Relaxed structures from a DFT study of these cases:
- HfCl4 adsorbed on a full inhibitor layer of (dimethylamino)trimethylsilane (bound by SiMe3(NMe2) + H* → SiC3H9* + C2H7N; 2.5 per nm²) on a disordered RuO2 layer on Ru(0001), with 3.8 OH per nm² (a model of ruthenium's native oxide)
- the reaction O-H* + HfCl4 → O-HfCl3* + HCl at a full inhibitor layer of (dimethylamino)trimethylsilane (bound by SiMe3(NMe2) + H* → SiC3H9* + C2H7N; 2.5 per nm²) on a disordered RuO2 layer on Ru(0001), with 3.8 OH per nm² (a model of ruthenium's native oxide)
- the reaction O-[C3H9Si]* + HfCl4 → O-HfCl3* + [C3H9Si]Cl at a full inhibitor layer of (dimethylamino)trimethylsilane (bound by SiMe3(NMe2) + H* → SiC3H9* + C2H7N; 2.5 per nm²) on a disordered RuO2 layer on Ru(0001), with 3.8 OH per nm² (a model of ruthenium's native oxide)
- HfCl4 adsorbed on a full inhibitor layer of (dimethylamino)trimethylsilane (bound by SiMe3(NMe2) + H* → SiC3H9* + C2H7N; 2.5 per nm²), less one molecule per cell, on a disordered RuO2 layer on Ru(0001), with 3.8 OH per nm² (a model of ruthenium's native oxide)
- the reaction HfCl4 → HfCl3* + Cl* at a full inhibitor layer of (dimethylamino)trimethylsilane (bound by SiMe3(NMe2) + H* → SiC3H9* + C2H7N; 2.5 per nm²), less one molecule per cell, on a disordered RuO2 layer on Ru(0001), with 3.8 OH per nm² (a model of ruthenium's native oxide)

They can include metastable forms and reference structures, such as a clean host or a free molecule. Learned potentials proposed many of the starting structures, and made any amorphous part.

A slab (C9Cl4H30HfO35Ru91Si3, net moment 0.3 μB), relaxed in r2SCAN+rVV10 with the first 25 atoms held:
173
Lattice="13.485 0 0 -6.7425 11.6784 0 0 0 25" pbc="T T F"
Ru 1.348 0.779 6
Ru 4.045 0.779 6
Ru 6.742 0.779 6
Ru 9.439 0.779 6
Ru 12.136 0.779 6
Ru 0 3.114 6
Ru 2.697 3.114 6
Ru 5.394 3.114 6
Ru 8.091 3.114 6
Ru 10.788 3.114 6
Ru -1.349 5.45 6
Ru 1.348 5.45 6
Ru 4.045 5.45 6
Ru 6.742 5.45 6
Ru 9.439 5.45 6
Ru -2.697 7.786 6
Ru 0 7.786 6
Ru 2.697 7.786 6
Ru 5.394 7.786 6
Ru 8.091 7.786 6
Ru -4.046 10.121 6
Ru -1.349 10.121 6
Ru 1.348 10.121 6
Ru 4.045 10.121 6
Ru 6.742 10.121 6
Ru 10.802 1.537 8.04
Ru 5.385 1.558 8.029
Ru -1.346 3.904 8.032
Ru 1.335 3.909 8.026
Ru 4.029 3.906 8.037
Ru 6.743 3.885 8.046
Ru 9.426 3.894 8.013
Ru -2.695 6.222 8.041
Ru -0.019 6.247 8.039
Ru -4.042 8.546 8.041
Ru 1.351 8.573 8.04
Ru 6.747 8.56 8.028
Ru -5.379 10.922 8.037
Ru -2.703 10.891 8.038
Ru 0.005 1.538 8.069
Ru 8.09 1.549 8.06
Ru 2.671 1.569 8.075
Ru 2.725 6.234 8.055
Ru 5.409 6.207 8.081
Ru 8.081 6.229 8.075
Ru -1.348 8.568 8.051
Ru 4.077 8.589 8.066
Ru 0 10.889 8.066
Ru 2.707 10.863 8.076
Ru 5.398 10.921 8.065
Ru 10.721 3.054 10.026
Ru 6.678 0.763 10.112
Ru 9.46 0.824 10.126
Ru 4.034 0.895 10.115
Ru 5.415 3.083 10.094
Ru -0.049 3.197 10.063
Ru 2.574 3.173 10.128
Ru 9.42 5.404 10.097
Ru 1.345 5.536 10.052
Ru -2.692 7.737 10.102
Ru 5.432 7.708 10.147
Ru -0.001 7.796 10.121
Ru 2.758 7.802 10.084
Ru 8.165 7.773 10.132
Ru -4.013 10.072 10.101
Ru 6.823 10.28 10.07
Ru 1.322 0.845 10.224
Ru 12.189 0.836 10.22
Ru 8.109 3.033 10.163
Ru -1.303 5.44 10.165
Ru 6.773 5.363 10.154
Ru 4.098 5.465 10.174
Ru 1.246 10.035 10.17
Ru -1.307 10.13 10.165
Ru 4.254 10.071 10.272
O 2.606 10.808 11.375
O 9.496 2.336 11.534
O -0.631 4.273 11.74
O -2.75 9.946 11.768
O 3.96 1.397 11.977
O 2.961 8.08 12.04
O 6.529 0.773 12.051
O 2.188 3.519 12.122
O 9.386 4.958 12.072
O 1.25 6.077 12.056
O 5.679 7.444 12.062
O 8.402 7.65 12.149
O 12.007 1.201 12.195
Ru 6.821 8.977 12.24
O 5.086 10.007 12.187
O 1.292 1.06 12.27
Ru 4.075 3.367 12.314
Ru -3.923 11.564 12.325
Ru 6.665 2.728 12.429
O 6.815 4.893 12.351
O 4.139 5.389 12.42
Ru 6.502 11.427 12.402
Ru -0.201 7.534 12.631
Ru -3.038 8.118 12.614
Ru -2.204 5.534 12.686
Ru 1.695 9.525 12.736
Ru -0.84 10.579 12.761
O -5.402 10.314 12.914
Ru 0.762 4.499 13.163
Ru 9.154 3.084 13.337
Ru 8.207 5.959 13.333
Ru 2.731 6.628 13.268
O 10.977 3.751 13.399
Ru 5.757 6.109 13.534
O -1.41 8.765 13.454
O 5.177 2.867 13.686
O -0.594 5.885 13.71
O -3.407 6.608 13.796
O 1.309 7.944 13.835
O 0.681 10.704 13.802
O -2.48 11.281 13.819
O 0.04 3.019 13.948
H 3.843 9.636 13.914
H 7.761 1.109 14.023
Ru 11.911 2.131 14.041
O 10.082 1.632 14.068
O 7.605 2.075 14.085
O 7.147 7.1 14.429
O 4.32 7.239 14.406
O 12.579 0.28 14.485
H 2.961 11.107 14.518
O 2.145 5.163 14.585
O 8.568 4.459 14.712
H 5.488 4.036 14.758
C 3.544 10.225 14.79
O 5.522 4.98 15.03
H 1.549 0.224 15.149
H 6.894 9.19 15.064
H 2.642 1.611 15.231
H 4.237 6.956 15.33
H -4.065 9.034 15.304
H 2.98 9.614 15.498
Si -2.833 11.184 15.465
Si 5.128 10.893 15.578
C 2.435 0.623 15.651
H -2.407 8.758 15.863
C -3.261 9.433 15.934
C 6.402 9.601 15.944
H 5.671 1.14 16.018
H 0.373 7.388 16.041
Cl 11.523 3.163 16.157
Si 1.814 5.382 16.243
H -0.61 5.924 16.168
H -0.465 11.167 16.172
C 5.413 0.132 16.353
H 0.97 3.052 16.424
C 0.298 6.409 16.52
H 5.976 8.754 16.488
Hf 9.002 4.368 16.624
H 7.178 10.041 16.575
H 2.176 0.76 16.705
H 4.222 5.807 16.875
H 3.265 7.333 16.889
H 2.623 3.198 17.047
C 1.652 3.691 16.986
H -3.629 9.388 16.964
H 10.56 0.701 17.1
C 3.244 6.253 17.077
C 11.41 0.026 17.178
H 5.247 0.167 17.433
Cl 8.459 2.274 17.519
Cl 7.171 5.518 17.495
H 12.249 0.581 17.605
Cl -2.979 5.899 17.585
H 0.189 6.566 17.598
H 4.405 10.906 17.88
H 1.255 3.786 18
H 3.074 6.152 18.154

A slab (C9Cl4H30HfO35Ru91Si3, net moment 3.3 μB), relaxed in r2SCAN+rVV10 with the first 25 atoms held:
173
Lattice="13.485 0 0 -6.7425 11.6784 0 0 0 25" pbc="T T F"
Ru 1.348 0.779 6
Ru 4.045 0.779 6
Ru 6.742 0.779 6
Ru 9.439 0.779 6
Ru 12.136 0.779 6
Ru 0 3.114 6
Ru 2.697 3.114 6
Ru 5.394 3.114 6
Ru 8.091 3.114 6
Ru 10.788 3.114 6
Ru -1.349 5.45 6
Ru 1.348 5.45 6
Ru 4.045 5.45 6
Ru 6.742 5.45 6
Ru 9.439 5.45 6
Ru -2.697 7.786 6
Ru 0 7.786 6
Ru 2.697 7.786 6
Ru 5.394 7.786 6
Ru 8.091 7.786 6
Ru -4.046 10.121 6
Ru -1.349 10.121 6
Ru 1.348 10.121 6
Ru 4.045 10.121 6
Ru 6.742 10.121 6
Ru 5.389 1.562 8.027
Ru 1.342 3.897 8.031
Ru 9.421 3.869 8.021
Ru -2.675 6.227 8.016
Ru -0.018 6.242 8.033
Ru 8.082 6.249 8.03
Ru -4.045 8.544 8.044
Ru -1.352 8.568 8.045
Ru 1.352 8.567 8.039
Ru 6.747 8.556 8.024
Ru -5.374 10.919 8.035
Ru -2.707 10.891 8.037
Ru 0.012 1.539 8.069
Ru 10.775 1.538 8.075
Ru 2.669 1.566 8.074
Ru 8.099 1.552 8.084
Ru -1.359 3.893 8.058
Ru 4.043 3.9 8.057
Ru 6.751 3.867 8.051
Ru 2.726 6.238 8.051
Ru 5.394 6.225 8.06
Ru 4.074 8.593 8.074
Ru -0.002 10.896 8.06
Ru 2.71 10.884 8.094
Ru 5.39 10.915 8.064
Ru 9.436 5.425 10.001
Ru 1.343 5.525 10.028
Ru 6.822 10.249 10.049
Ru 6.671 0.745 10.113
Ru 4.042 0.874 10.108
Ru 5.387 3.087 10.116
Ru 10.739 3.088 10.059
Ru -0.027 3.185 10.077
Ru 2.617 3.173 10.148
Ru 6.765 5.417 10.067
Ru -2.697 7.724 10.09
Ru -0.023 7.798 10.106
Ru 2.77 7.791 10.11
Ru 8.159 7.783 10.143
Ru 1.247 10.026 10.149
Ru -3.984 10.059 10.106
Ru -1.308 10.12 10.141
Ru 1.305 0.83 10.24
Ru 12.164 0.818 10.161
Ru 9.434 0.856 10.23
Ru 8.107 3.025 10.194
Ru -1.303 5.443 10.169
Ru 4.087 5.466 10.152
Ru 5.412 7.703 10.169
Ru 4.248 10.068 10.272
O 2.601 10.752 11.391
O -0.625 4.25 11.766
O -2.77 9.817 11.816
O 8.994 2.089 11.943
O 9.488 5.078 11.887
O 6.513 0.508 12.026
O 4.009 1.314 11.984
O 6.729 5.194 12.019
O 1.166 6.074 11.996
O 2.27 3.462 12.106
O 5.588 7.494 12.123
O 2.964 7.916 12.093
O 11.926 1.147 12.175
O 8.403 7.64 12.209
Ru 6.8 8.968 12.242
O 5.088 10.024 12.195
O 1.334 1.037 12.266
Ru -3.888 11.501 12.338
Ru 4.147 3.244 12.375
O 4.118 5.295 12.381
Ru 6.552 11.405 12.356
Ru 7.021 2.295 12.652
Ru -2.179 5.464 12.701
Ru -0.307 7.48 12.662
Ru -3.043 7.972 12.656
Ru 1.685 9.347 12.667
Ru -0.837 10.368 12.774
O -5.376 10.277 12.884
Ru 0.841 4.539 13.148
Ru 8.173 5.804 13.135
Ru 2.611 6.415 13.289
Ru 5.711 6.054 13.432
O 11.015 3.721 13.472
O 5.427 2.701 13.582
O 7.953 3.873 13.565
O -1.471 8.647 13.611
O -0.57 5.816 13.769
O -3.462 6.424 13.802
O 1.254 7.819 13.815
O 0.735 10.524 13.787
O -2.411 11.226 13.819
Ru 12.056 2.056 13.857
Ru 9.437 2.763 14.001
O 0.133 2.952 13.965
H 7.937 0.563 14.239
O 12.838 0.25 14.345
O 7.838 1.536 14.33
H 3.928 9.694 14.298
O 4.21 6.976 14.42
O 7.227 6.674 14.629
O 2.139 4.927 14.663
H 5.608 3.821 14.783
H 6.715 8.844 14.944
O 10.746 1.736 15.043
O 5.762 4.758 15.02
H 1.74 0.537 15.069
H 3.123 11.062 15.127
C 3.866 10.27 15.228
H 2.93 1.827 15.274
H 4.209 6.825 15.385
H -3.752 9.049 15.49
Si -2.686 11.317 15.48
C 2.63 0.835 15.629
H -5.654 10.046 15.591
Si 5.563 10.958 15.623
C 6.836 9.62 15.708
H 5.853 1.294 15.948
Cl 9.306 3.982 16.004
H -0.786 4.718 16.048
H 3.538 9.595 16.024
C -3.063 9.613 16.124
H 0.681 7.36 16.239
H -2.145 9.026 16.199
H -0.313 11.314 16.165
C 5.575 0.303 16.309
Si 1.679 5.1 16.307
H 0.06 3.223 16.511
Hf 7.053 5.559 16.472
H 2.424 7.504 16.452
C 0.031 4.305 16.644
H 2.338 0.934 16.679
C 1.55 6.911 16.723
H 6.8 9.104 16.668
H 3.984 4.354 16.846
H -3.514 9.652 17.119
C 12.348 0.262 17.2
H 11.6 1.052 17.243
H -0.15 0.709 17.342
H 2.789 3.155 17.33
C 2.994 4.226 17.28
Cl 5.282 6.938 17.314
H 5.398 0.379 17.386
Cl 8.766 6.804 17.532
H -0.203 4.498 17.696
H 1.422 7.001 17.805
Cl 6.567 3.726 17.882
H 5.434 11.26 18.04
H 3.04 4.607 18.302

A slab (C9H30O35Ru91Si3, net moment 5.8 μB), relaxed in r2SCAN+rVV10 with the first 25 atoms held:
168
Lattice="13.485 0 0 -6.7425 11.6784 0 0 0 25" pbc="T T F"
Ru 1.348 0.779 6
Ru 4.045 0.779 6
Ru 6.742 0.779 6
Ru 9.439 0.779 6
Ru 12.136 0.779 6
Ru 0 3.114 6
Ru 2.697 3.114 6
Ru 5.394 3.114 6
Ru 8.091 3.114 6
Ru 10.788 3.114 6
Ru -1.349 5.45 6
Ru 1.348 5.45 6
Ru 4.045 5.45 6
Ru 6.742 5.45 6
Ru 9.439 5.45 6
Ru -2.697 7.786 6
Ru 0 7.786 6
Ru 2.697 7.786 6
Ru 5.394 7.786 6
Ru 8.091 7.786 6
Ru -4.046 10.121 6
Ru -1.349 10.121 6
Ru 1.348 10.121 6
Ru 4.045 10.121 6
Ru 6.742 10.121 6
Ru 5.388 1.559 8.024
Ru 1.343 3.896 8.035
Ru 6.744 3.875 8.044
Ru 9.422 3.877 8.024
Ru -2.676 6.225 8.02
Ru -0.018 6.24 8.036
Ru 8.082 6.244 8.032
Ru -4.042 8.545 8.039
Ru -1.348 8.567 8.046
Ru 1.351 8.567 8.037
Ru 6.746 8.562 8.022
Ru -5.375 10.918 8.04
Ru -2.706 10.89 8.039
Ru 0.007 1.539 8.072
Ru 8.096 1.547 8.068
Ru 10.783 1.538 8.075
Ru 2.672 1.569 8.079
Ru -1.356 3.893 8.06
Ru 4.042 3.9 8.059
Ru 2.727 6.237 8.053
Ru 5.399 6.218 8.056
Ru 4.072 8.594 8.068
Ru -0.003 10.893 8.061
Ru 2.711 10.882 8.094
Ru 5.393 10.918 8.074
Ru 9.441 5.422 10.014
Ru 1.345 5.525 10.032
Ru 6.676 0.747 10.107
Ru 4.046 0.87 10.113
Ru 8.104 3.033 10.141
Ru 5.386 3.087 10.106
Ru 10.738 3.089 10.057
Ru -0.025 3.185 10.084
Ru 6.767 5.394 10.084
Ru -2.694 7.725 10.084
Ru 5.421 7.699 10.142
Ru -0.016 7.795 10.11
Ru 2.771 7.793 10.105
Ru 8.164 7.776 10.13
Ru 1.248 10.026 10.149
Ru -3.993 10.059 10.103
Ru -1.308 10.121 10.146
Ru 6.824 10.263 10.067
Ru 1.311 0.831 10.222
Ru 12.169 0.817 10.193
Ru 9.434 0.851 10.203
Ru 2.623 3.175 10.16
Ru -1.304 5.443 10.178
Ru 4.095 5.464 10.153
Ru 4.251 10.06 10.279
O 2.604 10.757 11.392
O -0.599 4.247 11.779
O -2.754 9.809 11.81
O 8.984 2.161 11.857
O 9.53 5.037 11.913
O 6.54 0.528 12.023
O 4.018 1.305 11.993
O 1.196 6.064 12.003
O 2.275 3.437 12.109
O 6.753 5.037 12.062
O 5.642 7.447 12.064
O 8.444 7.625 12.149
O 2.984 7.927 12.085
O 11.921 1.125 12.232
Ru 6.822 8.945 12.239
O 5.09 9.975 12.209
O 1.321 1.003 12.258
Ru -3.896 11.491 12.335
Ru 4.157 3.23 12.391
O 4.127 5.282 12.391
Ru 6.526 11.377 12.397
Ru -3.018 7.96 12.645
Ru 7.061 2.288 12.708
Ru -2.15 5.456 12.717
Ru -0.28 7.46 12.665
Ru 1.693 9.348 12.665
Ru -0.84 10.364 12.762
O -5.383 10.264 12.906
Ru 8.191 5.774 13.135
Ru 0.864 4.52 13.157
Ru 2.654 6.431 13.275
Ru 5.751 6.038 13.446
O 11.052 3.72 13.525
O 5.471 2.726 13.589
O -1.448 8.64 13.602
O 8.067 3.88 13.777
O -0.537 5.804 13.791
O -3.438 6.428 13.807
O 1.281 7.817 13.815
O 0.725 10.511 13.793
O -2.436 11.212 13.825
Ru 12.088 2.053 13.929
Ru 9.505 2.606 13.871
O 0.17 2.949 13.963
H 7.91 0.394 14.116
H 3.807 9.815 14.193
O 7.925 1.377 14.265
O 12.804 0.211 14.429
O 7.238 6.862 14.362
O 4.262 7.031 14.441
O 2.222 4.918 14.645
H 5.695 3.95 14.735
O 5.574 4.89 14.963
H 6.615 8.863 14.982
H 3.028 11.232 14.966
C 3.692 10.383 15.127
H 1.659 0.448 15.185
H 2.837 1.763 15.191
O 10.674 1.927 15.158
H 4.228 6.585 15.301
H -3.973 9.1 15.432
Si -2.749 11.267 15.469
C 2.584 0.801 15.65
Si 5.399 10.945 15.652
C 6.507 9.48 15.875
H 3.234 9.727 15.871
H 5.826 1.179 15.954
H -2.337 8.904 16.059
C -3.209 9.562 16.066
H -0.525 4.454 16.186
H 0.717 7.253 16.245
H 7.508 9.787 16.185
H -0.378 11.189 16.158
C 5.528 0.195 16.321
Si 1.881 5.066 16.296
H 2.445 7.505 16.442
H 0.472 3.03 16.541
H 2.373 0.984 16.708
C 0.352 4.098 16.732
C 1.612 6.859 16.729
H 6.106 8.82 16.651
H 3.548 3.353 16.927
H 4.263 4.949 17.05
H -3.605 9.588 17.085
C 12.149 0.235 17.244
H 11.478 1.092 17.238
C 3.345 4.385 17.222
H 5.361 0.265 17.399
H -0.323 0.588 17.456
H 0.158 4.231 17.8
H 1.483 6.946 17.812
H 5.113 11.253 18.065
H 3.131 4.392 18.295

A slab (C9H30O35Ru91Si3, net moment 3.8 μB), relaxed in r2SCAN+rVV10 with the first 25 atoms held:
168
Lattice="13.485 0 0 -6.7425 11.6784 0 0 0 25" pbc="T T F"
Ru 1.348 0.779 6
Ru 4.045 0.779 6
Ru 6.742 0.779 6
Ru 9.439 0.779 6
Ru 12.136 0.779 6
Ru 0 3.114 6
Ru 2.697 3.114 6
Ru 5.394 3.114 6
Ru 8.091 3.114 6
Ru 10.788 3.114 6
Ru -1.349 5.45 6
Ru 1.348 5.45 6
Ru 4.045 5.45 6
Ru 6.742 5.45 6
Ru 9.439 5.45 6
Ru -2.697 7.786 6
Ru 0 7.786 6
Ru 2.697 7.786 6
Ru 5.394 7.786 6
Ru 8.091 7.786 6
Ru -4.046 10.121 6
Ru -1.349 10.121 6
Ru 1.348 10.121 6
Ru 4.045 10.121 6
Ru 6.742 10.121 6
Ru 5.387 1.56 8.03
Ru 1.336 3.9 8.027
Ru 4.035 3.902 8.041
Ru 9.432 3.879 8.013
Ru -2.68 6.226 8.021
Ru -0.016 6.244 8.034
Ru -4.043 8.544 8.036
Ru -1.344 8.569 8.048
Ru 1.355 8.568 8.039
Ru 6.744 8.561 8.018
Ru -5.375 10.918 8.04
Ru -2.7 10.888 8.038
Ru 0.005 1.54 8.067
Ru 8.097 1.547 8.067
Ru 10.782 1.544 8.073
Ru 2.667 1.565 8.073
Ru -1.359 3.895 8.057
Ru 6.744 3.881 8.06
Ru 2.731 6.237 8.055
Ru 5.411 6.207 8.073
Ru 8.073 6.237 8.052
Ru 4.071 8.589 8.067
Ru 0.003 10.893 8.061
Ru 2.713 10.888 8.103
Ru 5.394 10.913 8.068
Ru 9.439 5.419 10.03
Ru 1.348 5.527 10.033
Ru 6.68 0.753 10.117
Ru 4.035 0.871 10.1
Ru 5.376 3.09 10.106
Ru 8.096 3.058 10.113
Ru 10.743 3.093 10.057
Ru -0.032 3.187 10.078
Ru 2.605 3.171 10.135
Ru 6.776 5.359 10.144
Ru -2.687 7.738 10.083
Ru 5.429 7.693 10.141
Ru -0.012 7.796 10.113
Ru 2.775 7.792 10.107
Ru 8.171 7.779 10.122
Ru -3.994 10.065 10.099
Ru 6.826 10.261 10.069
Ru 1.305 0.832 10.219
Ru 12.161 0.811 10.181
Ru 9.433 0.85 10.198
Ru -1.299 5.444 10.166
Ru 4.103 5.453 10.16
Ru 1.252 10.025 10.159
Ru -1.302 10.122 10.151
Ru 4.259 10.049 10.282
O 2.614 10.773 11.389
O -0.582 4.291 11.763
O -2.714 9.879 11.794
O 8.865 2.174 11.941
O 9.517 5.115 11.945
O 6.565 0.564 12.043
O 3.986 1.303 11.974
O 1.208 6.09 12.011
O 5.701 7.384 12.039
O 2.242 3.466 12.105
O 8.47 7.657 12.117
O 2.993 7.962 12.081
O 11.874 1.082 12.204
Ru 6.832 8.918 12.235
O 5.088 9.938 12.211
O 1.291 1.001 12.261
O 6.892 4.799 12.27
Ru -3.92 11.495 12.331
Ru 4.112 3.254 12.355
O 4.161 5.282 12.416
Ru 6.516 11.35 12.397
Ru 6.844 2.464 12.458
Ru -2.985 8.039 12.628
Ru -2.14 5.514 12.703
Ru -0.251 7.499 12.67
Ru 1.707 9.399 12.699
Ru -0.813 10.441 12.8
O -5.394 10.252 12.922
Ru 0.858 4.55 13.157
Ru 8.261 5.868 13.239
O 11.003 3.676 13.278
Ru 2.68 6.456 13.269
Ru 5.803 5.982 13.473
O 5.343 2.762 13.562
O -1.418 8.697 13.593
Ru 12.046 2.081 13.816
Ru 9.313 2.802 13.751
O -0.539 5.835 13.79
O -3.385 6.541 13.817
O 1.31 7.84 13.822
O 0.736 10.566 13.826
O -2.459 11.241 13.832
O 0.111 2.993 13.969
H 7.72 0.79 14.141
O 7.647 1.763 14.233
O 8.433 4.3 14.331
O 7.159 7.042 14.312
H 3.219 11.143 14.303
O 12.79 0.256 14.412
O 4.308 6.991 14.43
H 3.866 9.474 14.351
O 2.226 4.953 14.639
O 10.521 1.971 14.898
C 3.67 10.377 14.939
H 6.449 4.195 15.007
O 5.705 4.819 14.979
H 1.655 0.56 15.181
H 2.888 1.826 15.235
H 6.714 8.981 15.213
H 4.265 6.609 15.319
H -4.138 9.197 15.403
Si -2.792 11.283 15.473
Si 5.306 11.021 15.607
C 2.587 0.865 15.666
H 2.962 10.138 15.737
H 5.823 1.126 15.999
H -2.494 8.88 15.967
C -3.326 9.585 16.026
C 6.434 9.62 16.05
H -0.422 11.114 16.151
C 5.504 0.138 16.34
H -0.47 4.425 16.258
Si 1.913 5.116 16.291
H 0.654 7.254 16.25
H 2.376 7.579 16.404
H 0.588 3.028 16.517
H 7.351 9.999 16.506
H 2.37 1.03 16.726
C 1.577 6.9 16.715
C 0.439 4.082 16.758
H 5.942 8.975 16.785
H 3.713 3.516 16.868
H 11.076 1.159 17.047
C 11.842 0.391 17.135
H 4.297 5.153 17.066
H -3.687 9.593 17.058
C 3.422 4.515 17.201
H 5.344 0.182 17.421
H 12.791 0.877 17.382
H 0.282 4.168 17.837
H 1.47 6.988 17.8
H 4.839 11.42 17.976
H 3.2 4.469 18.271

A slab (C9Cl4H30HfO35Ru91Si3, net moment 4.6 μB), relaxed in r2SCAN+rVV10 with the first 25 atoms held:
173
Lattice="13.485 0 0 -6.7425 11.6784 0 0 0 25" pbc="T T F"
Ru 1.348 0.779 6
Ru 4.045 0.779 6
Ru 6.742 0.779 6
Ru 9.439 0.779 6
Ru 12.136 0.779 6
Ru 0 3.114 6
Ru 2.697 3.114 6
Ru 5.394 3.114 6
Ru 8.091 3.114 6
Ru 10.788 3.114 6
Ru -1.349 5.45 6
Ru 1.348 5.45 6
Ru 4.045 5.45 6
Ru 6.742 5.45 6
Ru 9.439 5.45 6
Ru -2.697 7.786 6
Ru 0 7.786 6
Ru 2.697 7.786 6
Ru 5.394 7.786 6
Ru 8.091 7.786 6
Ru -4.046 10.121 6
Ru -1.349 10.121 6
Ru 1.348 10.121 6
Ru 4.045 10.121 6
Ru 6.742 10.121 6
Ru 5.383 1.562 8.038
Ru -1.361 3.89 8.045
Ru 1.34 3.901 8.023
Ru 4.034 3.895 8.04
Ru 9.432 3.882 8.002
Ru -2.677 6.236 8.026
Ru -0.012 6.246 8.025
Ru 1.357 8.566 8.033
Ru 6.745 8.558 8.022
Ru -5.37 10.914 8.038
Ru -2.701 10.896 8.041
Ru 0.004 1.533 8.056
Ru 8.095 1.546 8.062
Ru 10.779 1.546 8.064
Ru 2.668 1.571 8.074
Ru 6.743 3.885 8.057
Ru 2.731 6.234 8.055
Ru 5.407 6.213 8.08
Ru 8.074 6.248 8.055
Ru -4.041 8.547 8.063
Ru -1.36 8.564 8.058
Ru 4.077 8.586 8.072
Ru 0 10.894 8.06
Ru 2.711 10.888 8.097
Ru 5.391 10.913 8.07
Ru 10.736 3.095 10.046
Ru -0.034 3.174 10.05
Ru 9.433 5.417 10.018
Ru 1.343 5.532 10.03
Ru 6.677 0.75 10.112
Ru 4.021 0.872 10.108
Ru 5.416 3.087 10.113
Ru 8.073 3.054 10.106
Ru -1.291 5.426 10.146
Ru 6.77 5.368 10.135
Ru -2.678 7.716 10.138
Ru -0.009 7.803 10.105
Ru 2.769 7.792 10.105
Ru -3.944 10.06 10.133
Ru -1.304 10.138 10.129
Ru 6.819 10.241 10.056
Ru 1.306 0.831 10.195
Ru 12.156 0.813 10.167
Ru 9.438 0.851 10.194
Ru 2.575 3.155 10.156
Ru 4.097 5.456 10.169
Ru 5.421 7.686 10.181
Ru 8.166 7.781 10.162
Ru 1.25 10.024 10.15
Ru 4.247 10.056 10.274
O 2.591 10.776 11.385
O -0.583 4.209 11.736
O 9.435 5.02 11.902
O -2.93 9.91 11.93
O 6.535 0.522 12.024
O 3.955 1.359 11.979
O 8.918 2.117 11.955
O 1.186 6.083 12.005
O 2.157 3.484 12.119
O 5.67 7.393 12.117
O 2.951 7.999 12.08
O 1.229 1.038 12.228
O 11.833 1.144 12.185
O 6.854 4.86 12.233
O 8.369 7.636 12.177
Ru 6.784 8.947 12.241
O 5.039 9.962 12.192
Ru 4.027 3.346 12.301
Ru 6.898 2.414 12.397
O 4.106 5.353 12.402
Ru 6.443 11.386 12.361
Ru -3.951 11.579 12.417
Ru -2.191 5.437 12.599
Ru -0.285 7.512 12.604
Ru 1.649 9.433 12.705
Ru -3.115 8.091 12.848
Ru -0.919 10.457 12.825
O -5.483 10.342 12.856
Ru 0.787 4.539 13.16
Ru 8.239 5.825 13.228
O 10.975 3.687 13.346
Ru 2.64 6.505 13.279
O 5.387 2.856 13.383
Ru 5.766 5.986 13.483
O -1.429 8.666 13.603
O -0.623 5.844 13.683
Ru 12.011 2.085 13.844
Ru 9.299 2.742 13.776
O -3.377 6.402 13.759
O 1.248 7.86 13.807
O 0.636 10.572 13.826
O -2.487 11.363 13.888
O 0.059 3.014 14.037
H 3.149 11.235 14.047
H 7.695 0.723 14.124
O 7.629 1.699 14.198
H 3.659 9.513 14.196
O 12.689 0.227 14.374
O 8.35 4.252 14.367
O 4.279 6.986 14.444
O 2.084 5.083 14.675
O 7.207 6.715 14.672
C 3.473 10.453 14.736
Cl -4.137 8.846 14.793
O 10.497 1.947 14.939
H 5.58 3.827 14.932
H 6.406 8.875 14.916
O 5.78 4.758 15.117
H 1.784 1.067 15.243
H 4.197 6.648 15.35
Si 4.013 0.061 15.526
H 4.027 2.538 15.498
H 2.704 10.303 15.497
H -5.148 11.015 15.524
Si 5.133 10.954 15.497
H 5.689 1.906 15.704
C 2.174 0.21 15.803
C 6.093 9.412 15.815
C 4.641 1.758 15.959
H -0.67 6.302 16.082
H 0.564 7.564 16.14
Hf 7.555 5.263 16.235
Si 1.613 5.309 16.299
H -2.02 9.478 16.335
H -0.689 10.649 16.311
H 5.454 8.721 16.373
H 6.988 9.574 16.417
C 0.283 6.584 16.531
C -1.754 10.516 16.529
H 0.053 3.395 16.574
H 1.734 2.858 16.699
Cl 9.811 5.788 16.723
H 2.001 0.419 16.864
C 1.042 3.663 16.947
H 4.555 1.875 17.044
H 4.019 5.232 16.979
C 11.697 0.22 17.089
H 10.901 0.962 17.085
H 3.398 6.898 17.066
C 3.145 5.843 17.213
H 12.64 0.723 17.321
Cl 7.524 3.133 17.277
H 0.121 6.689 17.609
H -1.894 10.723 17.594
Cl 6.485 6.545 17.891
H 4.759 11.186 17.896
H 0.979 3.729 18.037
H 2.968 5.738 18.287
